Relaxed structures: P42/nmc ZrO2(101) on R3m MoS2(0001)

3 cells of ZrO2(101) on 8 of MoS2(0001), with [10-1] along [1-210]; the film is strained by +2.0% and +0.5% in the plane and −1.1% along its normal. The learned potential PET-MAD placed the film on the substrate, for up to three pairs of terminations. DFT then relaxed up to 6 Å on each side of the interface, with the rest of the substrate held and the rest of the film rigid, and the same atoms of each slab alone.

The strained slab of P42/nmc ZrO2(101) alone (84 O and 42 Zr atoms), relaxed in r2SCAN+rVV10:
126
Lattice="6.3551 0 0 0 11.0074 0 0 0 33.6" pbc="T T F"
O 2.759 2.777 7.159
O 2.761 6.441 7.163
O 2.759 10.115 7.161
O 6.316 0.66 7.46
O 6.316 4.329 7.459
O 6.317 7.997 7.459
Zr 0.941 2.526 8.016
Zr 0.939 6.192 8.015
Zr 0.94 9.863 8.015
Zr 4.054 0.502 8.144
Zr 4.052 4.172 8.144
Zr 4.054 7.84 8.145
O 4.857 2.422 8.695
O 4.861 6.09 8.696
O 4.859 9.759 8.695
O 2.183 0.835 8.959
O 2.18 4.498 8.959
O 2.183 8.172 8.959
O 0.713 2.624 10.066
O 0.715 6.294 10.065
O 0.715 9.964 10.065
O 4.332 0.602 10.37
O 4.331 4.271 10.37
O 4.332 7.94 10.37
Zr 5.2 2.422 10.926
Zr 5.202 6.091 10.926
Zr 5.201 9.761 10.926
Zr 2.011 0.638 10.991
Zr 2.012 4.307 10.992
Zr 2.013 7.976 10.991
O 2.859 2.486 11.54
O 2.86 6.155 11.54
O 2.86 9.824 11.54
O 0.13 0.743 11.832
O 0.131 4.414 11.832
O 0.131 8.082 11.832
O 5.027 2.521 12.994
O 5.027 6.19 12.994
O 5.027 9.859 12.994
O 2.306 0.678 13.307
O 2.306 4.347 13.307
O 2.306 8.016 13.307
Zr 6.328 0.681 13.896
Zr 3.152 2.513 13.858
Zr 6.328 4.35 13.896
Zr 3.152 6.183 13.858
Zr 6.328 8.019 13.896
Zr 3.152 9.852 13.858
O 0.807 2.517 14.458
O 0.807 6.186 14.458
O 0.807 9.856 14.458
O 4.45 0.679 14.76
O 4.45 4.349 14.76
O 4.45 8.018 14.76
O 2.972 2.521 15.919
O 2.972 6.19 15.919
O 2.972 9.859 15.919
O 0.251 0.678 16.233
O 0.251 4.347 16.233
O 0.251 8.016 16.233
Zr 4.273 0.681 16.822
Zr 1.097 2.513 16.783
Zr 4.273 4.35 16.822
Zr 1.097 6.183 16.783
Zr 4.273 8.019 16.822
Zr 1.097 9.852 16.783
O 5.107 2.517 17.383
O 5.107 6.186 17.383
O 5.107 9.856 17.383
O 2.395 0.679 17.685
O 2.395 4.349 17.685
O 2.395 8.018 17.685
O 0.916 2.521 18.844
O 0.916 6.19 18.844
O 0.916 9.859 18.844
O 4.551 0.678 19.158
O 4.551 4.347 19.158
O 4.551 8.016 19.158
Zr 2.218 0.681 19.747
Zr 5.397 2.513 19.709
Zr 2.218 4.35 19.747
Zr 5.397 6.183 19.709
Zr 2.218 8.019 19.747
Zr 5.397 9.852 19.709
O 3.052 2.517 20.308
O 3.052 6.186 20.308
O 3.052 9.856 20.308
O 0.34 0.679 20.61
O 0.34 4.349 20.61
O 0.34 8.018 20.61
O 5.224 2.428 21.764
O 5.224 6.097 21.764
O 5.224 9.766 21.764
O 2.511 0.719 22.07
O 2.511 4.388 22.07
O 2.511 8.057 22.07
Zr 3.352 2.578 22.615
Zr 3.352 6.247 22.615
Zr 3.352 9.916 22.615
Zr 0.171 0.795 22.679
Zr 0.171 4.464 22.679
Zr 0.171 8.133 22.679
O 1.03 2.61 23.228
O 1.03 6.279 23.228
O 1.03 9.948 23.228
O 4.67 0.538 23.554
O 4.67 4.207 23.554
O 4.67 7.876 23.554
O 3.174 2.329 24.641
O 3.174 5.998 24.641
O 3.174 9.667 24.641
O 0.524 0.789 24.915
O 0.524 4.458 24.915
O 0.524 8.127 24.915
Zr 1.323 2.713 25.468
Zr 1.323 6.382 25.468
Zr 1.323 10.052 25.468
Zr 4.441 0.682 25.599
Zr 4.441 4.352 25.599
Zr 4.441 8.021 25.599
O 5.41 2.545 26.158
O 5.41 6.214 26.158
O 5.41 9.883 26.158
O 2.62 0.398 26.462
O 2.62 4.067 26.462
O 2.62 7.736 26.462
